Relaxed crystal structures

TiNb2SnH2 (Ama2), relaxed in r2SCAN+rVV10:
{"group": "Ama2", "cell": {"a": 5.418, "b": 7.586, "c": 7.536}, "sites": [["Ti", "4b", 0.25, 0.1309, 0], ["Nb", "4a", 0, 0, 0.3884], ["Nb", "4b", 0.25, 0.3782, 0.2468], ["Sn", "4b", 0.25, 0.257, 0.6287], ["H", "4a", 0, 0, 0.8813], ["H", "4b", 0.25, 0.1241, 0.2505]]}

NbSn2 (Fddd), relaxed in r2SCAN+rVV10:
{"group": "Fddd", "origin": 2, "cell": {"a": 5.677, "b": 9.84, "c": 19.137}, "sites": [["Nb", "16g", 0.125, 0.125, 0.4979], ["Sn", "16g", 0.125, 0.125, 0.0424], ["Sn", "16f", 0.125, 0.4564, 0.125]]}

TiH2 (Fm-3m), no spin, relaxed in r2SCAN+rVV10:
{"group": "Fm-3m", "cell": {"a": 4.395}, "sites": [["Ti", "4a", 0, 0, 0], ["H", "8c", 0.25, 0.25, 0.25]]}

NbSn3 (Cmce), relaxed in r2SCAN+rVV10:
{"group": "Cmce", "cell": {"a": 16.789, "b": 6.992, "c": 7.016}, "sites": [["Nb", "8d", 0.0826, 0, 0], ["Sn", "8f", 0, 0.1449, 0.3547], ["Sn", "16g", 0.1628, 0.2712, 0.2281]]}

Nb2Sn5 (C2/m), relaxed in r2SCAN+rVV10:
{"group": "C2/m", "cell": {"a": 5.691, "b": 34.482, "c": 5.677, "beta": 120.3}, "sites": [["Nb", "4h", 0, 0.2485, 0.5], ["Nb", "4h", 0, 0.3894, 0.5], ["Nb", "4g", 0, 0.3886, 0], ["Sn", "4g", 0, 0.2259, 0], ["Sn", "8j", 0.3329, 0.1805, 0.6697], ["Sn", "4g", 0, 0.1359, 0], ["Sn", "4h", 0, 0.0895, 0.5], ["Sn", "8j", 0.3064, 0.0422, 0.1535], ["Sn", "2c", 0, 0, 0.5]]}

Nb2Sn5 (P-1), relaxed in r2SCAN+rVV10:
{"group": "P-1", "cell": {"a": 5.672, "b": 5.676, "c": 17.341, "alpha": 96.57, "beta": 91.39, "gamma": 119.66}, "sites": [["Nb", "2i", 0.153, 0.6046, 0.2212], ["Nb", "2i", 0.2488, 0.2481, 0.4969], ["Nb", "2i", 0.3453, 0.3931, 0.7809], ["Sn", "1a", 0, 0, 0], ["Sn", "2i", 0.0391, 0.8464, 0.3599], ["Sn", "2i", 0.1487, 0.0822, 0.1734], ["Sn", "2i", 0.2496, 0.6583, 0.9173], ["Sn", "2i", 0.266, 0.7751, 0.5484], ["Sn", "2i", 0.326, 0.8681, 0.729], ["Sn", "2i", 0.3668, 0.5099, 0.3601], ["Sn", "2i", 0.4428, 0.7265, 0.0825]]}

Nb2Sn5 (P-1), relaxed in r2SCAN:
{"group": "P-1", "cell": {"a": 5.693, "b": 5.702, "c": 17.406, "alpha": 96.56, "beta": 91.41, "gamma": 119.67}, "sites": [["Nb", "2i", 0.1526, 0.6048, 0.2214], ["Nb", "2i", 0.2488, 0.248, 0.4968], ["Nb", "2i", 0.3458, 0.3933, 0.7809], ["Sn", "1a", 0, 0, 0], ["Sn", "2i", 0.0385, 0.8461, 0.3599], ["Sn", "2i", 0.1482, 0.0823, 0.1737], ["Sn", "2i", 0.2504, 0.6589, 0.9171], ["Sn", "2i", 0.2659, 0.7749, 0.548], ["Sn", "2i", 0.3263, 0.8684, 0.7293], ["Sn", "2i", 0.3671, 0.5099, 0.3601], ["Sn", "2i", 0.4425, 0.7265, 0.0827]]}

Nb3Sn7 (P-1), relaxed in r2SCAN+rVV10:
{"group": "P-1", "cell": {"a": 5.698, "b": 5.761, "c": 16.561, "alpha": 84.96, "beta": 93.56, "gamma": 120.73}, "sites": [["Nb", "2i", 0.2498, 0.4999, 0.0022], ["Nb", "2i", 0.7686, 0.4385, 0.2906], ["Nb", "2i", 0.769, 0.9348, 0.2889], ["Sn", "2i", 0.2534, 0.9888, 0.0512], ["Sn", "2i", 0.5953, 0.6434, 0.1435], ["Sn", "2i", 0.9241, 0.2962, 0.1443], ["Sn", "2i", 0.2649, 0.9476, 0.2385], ["Sn", "2i", 0.2694, 0.427, 0.3291], ["Sn", "2i", 0.6851, 0.1053, 0.4376], ["Sn", "2i", -0.1296, 0.6988, 0.4407]]}

Ti6Sn5 (P63/mmc), relaxed in r2SCAN+rVV10:
{"group": "P6_3/mmc", "cell": {"a": 9.233, "c": 5.681}, "sites": [["Ti", "6g", 0.5, 0, 0], ["Ti", "6h", 0.156, 0.312, 0.25], ["Sn", "2a", 0, 0, 0], ["Sn", "2c", "1/3", "2/3", 0.25], ["Sn", "6h", 0.7953, 0.5906, 0.25]]}

Ti6Sn5 (P63/mmc), relaxed in PBEsol:
{"group": "P6_3/mmc", "cell": {"a": 9.18, "c": 5.651}, "sites": [["Ti", "6g", 0.5, 0, 0], ["Ti", "6h", 0.1562, 0.3124, 0.25], ["Sn", "2a", 0, 0, 0], ["Sn", "2c", "1/3", "2/3", 0.25], ["Sn", "6h", 0.7958, 0.5916, 0.25]]}

Nb2Sn5 (P4/mbm), relaxed in r2SCAN+rVV10:
{"group": "P4/mbm", "cell": {"a": 10.203, "c": 2.999}, "sites": [["Nb", "4h", 0.1784, 0.6784, 0.5], ["Sn", "2d", 0, 0.5, 0], ["Sn", "8i", 0.0629, 0.2051, 0]]}

Nb2In5 (P4/mbm), no spin, relaxed in r2SCAN+rVV10:
{"group": "P4/mbm", "cell": {"a": 10.046, "c": 2.966}, "sites": [["Nb", "4h", 0.1797, 0.6797, 0.5], ["In", "2d", 0, 0.5, 0], ["In", "8i", 0.0616, 0.2071, 0]]}

Nb2Sn5 (F222), relaxed in r2SCAN+rVV10:
{"group": "F222", "cell": {"a": 5.647, "b": 9.812, "c": 69.882}, "sites": [["Nb", "8g", 0, 0, 0.5349], ["Nb", "8h", 0.25, 0.25, 0.0337], ["Nb", "8g", 0, 0, 0.1023], ["Nb", "8h", 0.25, 0.25, 0.1036], ["Nb", "8g", 0, 0, 0.1721], ["Nb", "8h", 0.25, 0.25, 0.6715], ["Sn", "8f", 0, 0.3315, 0], ["Sn", "8g", 0, 0, 0.0226], ["Sn", "8h", 0.25, 0.25, 0.5459], ["Sn", "16k", 0.2503, 0.0816, 0.0687], ["Sn", "8h", 0.25, 0.25, 0.5913], ["Sn", "8g", 0, 0, 0.615], ["Sn", "16k", -0.0023, 0.1683, 0.1373], ["Sn", "8g", 0, 0, 0.6596], ["Sn", "8h", 0.25, 0.25, 0.1825], ["Sn", "16k", 0.2356, 0.5794, 0.2062], ["Sn", "8h", 0.25, 0.25, 0.2287], ["Sn", "8i", 0.25, 0.5857, 0.25]]}

Nb3Sn8 (C2/c), no spin, relaxed in r2SCAN+rVV10:
{"group": "C2/c", "cell": {"a": 5.644, "b": 36.838, "c": 5.662, "beta": 118.92}, "sites": [["Nb", "4e", 1, 0.0011, 0.25], ["Nb", "4e", 1, 0.6295, 0.25], ["Nb", "4e", 1, 0.8694, 0.25], ["Sn", "4e", 1, 0.15, 0.25], ["Sn", "4e", 1, 0.2405, 0.25], ["Sn", "4e", 1, 0.3924, 0.25], ["Sn", "4e", 1, 0.4774, 0.25], ["Sn", "8f", 0.1716, 0.0649, 0.086], ["Sn", "8f", 0.1913, 0.3025, 0.0553]]}
